Relaxed structures from a DFT study of the gas-phase reaction Al(CH3)3 + Si(NH2)4 → Al(CH3)2(NH2) + Si(CH3)(NH2)3; second reactant: a molecular model of an amino group, surface modeled: silicon nitride

They can include metastable forms and fragments. Learned potentials proposed many of the starting structures.

The products' complex (1 Al, 3 C, 17 H, 4 N and 1 Si atoms, singlet), relaxed in ωB97X-D3(BJ):
26
pbc="F F F"
Al -1.225 0.087 -0.933
C -2.185 1.487 0.08
H -1.53 2.275 0.489
H -2.76 1.076 0.931
H -2.921 1.997 -0.567
C -2.258 -1.423 -1.678
H -2.947 -1.093 -2.476
H -2.882 -1.928 -0.918
H -1.609 -2.198 -2.128
C 1.314 1.459 1.39
H 0.62 1.613 2.232
H 0.932 2.034 0.534
H 2.295 1.874 1.671
N -0.207 -0.874 0.575
H -0.807 -0.796 1.392
H -0.2 -1.856 0.308
Si 1.473 -0.333 0.932
N 0.111 0.671 -2.059
H 0.34 1.655 -2.104
H 0.102 0.319 -3.008
N 2.173 -1.154 2.257
H 2.214 -0.765 3.184
H 2.483 -2.11 2.217
N 2.292 -0.795 -0.485
H 1.882 -0.41 -1.336
H 3.3 -0.815 -0.501

The reactants' complex (1 Al, 3 C, 17 H, 4 N and 1 Si atoms, singlet), relaxed in ωB97X-D3(BJ):
26
pbc="F F F"
Al -0.84 -0.056 1.187
C -1.652 1.464 2.163
H -0.902 2.181 2.547
H -2.365 2.042 1.547
H -2.22 1.113 3.043
C -2.126 -1.239 0.245
H -2.892 -1.574 0.967
H -1.677 -2.163 -0.162
H -2.681 -0.743 -0.573
C 0.635 -0.983 2.135
H 1.016 -1.879 1.611
H 1.498 -0.332 2.371
H 0.259 -1.344 3.109
N 2.397 -0.366 -0.623
H 3.206 -0.766 -1.073
H 2.236 -0.766 0.289
Si 1.088 0.194 -1.557
N 1.781 1.159 -2.777
H 1.264 1.453 -3.589
H 2.632 1.677 -2.637
N -0.069 -0.778 -2.344
H -0.799 -1.23 -1.815
H 0.177 -1.296 -3.172
N 0.086 1.013 -0.321
H -0.686 1.514 -0.756
H 0.634 1.706 0.184
